Relaxed structures: I41/amd Mo2N(001) on Pnma SrSnO3(010)

2 cells of Mo2N(001) on 1 of SrSnO3(010), with [1-10] along [001]; the film is strained by −5.0% and −5.0% in the plane and +7.8% along its normal. The learned potential PET-MAD placed the film on the substrate, for up to three pairs of terminations. DFT then relaxed up to 6 Å on each side of the interface, with the rest of the substrate held and the rest of the film rigid, and the same atoms of each slab alone.

The interface (24 Mo, 12 N, 30 O, 10 Sn and 10 Sr atoms), relaxed in r2SCAN+rVV10:
86
Lattice="5.7181 0 0 0 5.7189 0 0 0 44.8" pbc="T T F"
O 0.296 0.087 6.845
O 2.564 2.946 6.846
Sr 0.093 2.667 7.021
Sr 2.773 5.524 7.021
O 4.036 1.17 8.646
O 4.541 4.031 8.642
Sn 2.87 2.846 8.86
Sn 5.71 5.705 8.858
O 1.186 1.665 9.138
O 1.673 4.523 9.137
Sr 2.837 0.162 10.916
O 3.232 2.777 10.888
Sr 0.024 3.024 10.916
O 5.347 5.635 10.888
O 1.242 1.615 12.628
O 1.617 4.475 12.628
Sn 0 0 12.91
Sn 2.859 2.859 12.91
O 4.101 1.244 13.192
O 4.476 4.103 13.192
O 0.38 0.071 14.93
Sr 5.689 2.712 14.93
O 2.479 2.93 14.93
Sr 2.888 5.571 14.93
O 4.101 1.244 16.668
O 4.476 4.103 16.668
Sn 0 0 16.95
Sn 2.859 2.859 16.95
O 1.242 1.615 17.232
O 1.617 4.475 17.232
Sr 2.83 0.148 18.971
O 3.24 2.789 18.971
Sr 0.029 3.007 18.971
O 5.338 5.648 18.971
O 1.222 1.64 20.73
O 1.641 4.502 20.752
Sn 5.707 0.007 20.983
Sn 2.872 2.864 20.983
O 4.07 1.214 21.252
O 4.507 4.076 21.263
O 0.305 0.062 22.997
Sr 0.014 2.769 23.042
O 2.553 2.864 22.998
Sr 2.845 5.64 23.039
O 4.297 4.254 24.789
O 4.286 1.399 24.889
Sn 2.866 2.835 25.022
Sn 5.713 5.684 25.021
O 1.433 1.401 25.113
O 1.427 4.258 25.085
N 0.003 2.828 27.076
N 2.86 5.686 27.077
Mo 4.29 1.397 27.213
Mo 1.431 4.258 27.236
Mo 1.432 1.399 27.29
Mo 4.291 4.257 27.265
Mo 2.856 2.831 29.047
Mo 0.009 5.686 29.047
Mo 5.712 2.835 29.18
Mo 2.868 5.681 29.18
N 4.291 1.398 29.419
N 1.432 4.258 29.452
N 2.862 2.828 31.196
N 0.002 5.687 31.196
Mo 1.431 1.399 31.474
Mo 4.29 4.259 31.478
Mo 4.291 1.398 31.58
Mo 1.431 4.257 31.586
Mo 0.002 2.83 33.362
Mo 2.862 2.824 33.42
Mo 0.003 5.683 33.42
Mo 2.861 5.69 33.362
N 1.428 1.397 33.642
N 4.287 4.256 33.642
N 5.715 2.823 35.521
N 2.855 5.682 35.521
Mo 4.285 1.395 35.669
Mo 1.426 4.255 35.669
Mo 1.432 1.397 35.8
Mo 4.291 4.257 35.8
Mo 0.008 2.819 37.582
Mo 2.865 2.835 37.609
Mo 0.006 5.695 37.609
Mo 2.867 5.678 37.582
N 4.286 1.398 37.993
N 1.426 4.257 37.993

The strained slab of I41/amd Mo2N(001) alone (24 Mo and 12 N atoms), relaxed in r2SCAN+rVV10:
36
Lattice="5.7181 0 0 0 5.7189 0 0 0 25.6" pbc="T T F"
N 0.004 2.837 7.244
N 2.863 5.697 7.244
Mo 1.434 1.408 7.692
Mo 4.292 1.408 7.659
Mo 1.434 4.266 7.659
Mo 4.292 4.266 7.692
Mo 2.863 2.837 9.397
Mo 0.005 5.697 9.398
Mo 0.003 2.837 9.563
Mo 2.862 5.696 9.563
N 4.292 1.407 9.743
N 1.433 4.266 9.743
N 2.863 2.836 11.598
N 0.003 5.695 11.599
Mo 1.432 1.407 11.828
Mo 4.291 4.266 11.828
Mo 4.291 1.405 11.963
Mo 1.432 4.264 11.963
Mo 0.002 2.838 13.73
Mo 2.861 5.698 13.73
Mo 2.863 2.832 13.788
Mo 0.004 5.691 13.788
N 1.429 1.405 14.009
N 4.288 4.265 14.009
N 5.715 2.831 15.889
N 2.856 5.69 15.889
Mo 4.286 1.403 16.037
Mo 1.426 4.263 16.037
Mo 1.433 1.405 16.168
Mo 4.292 4.265 16.168
Mo 0.009 2.827 17.95
Mo 2.868 5.686 17.95
Mo 2.866 2.844 17.977
Mo 0.007 5.703 17.977
N 4.286 1.406 18.361
N 1.427 4.265 18.361
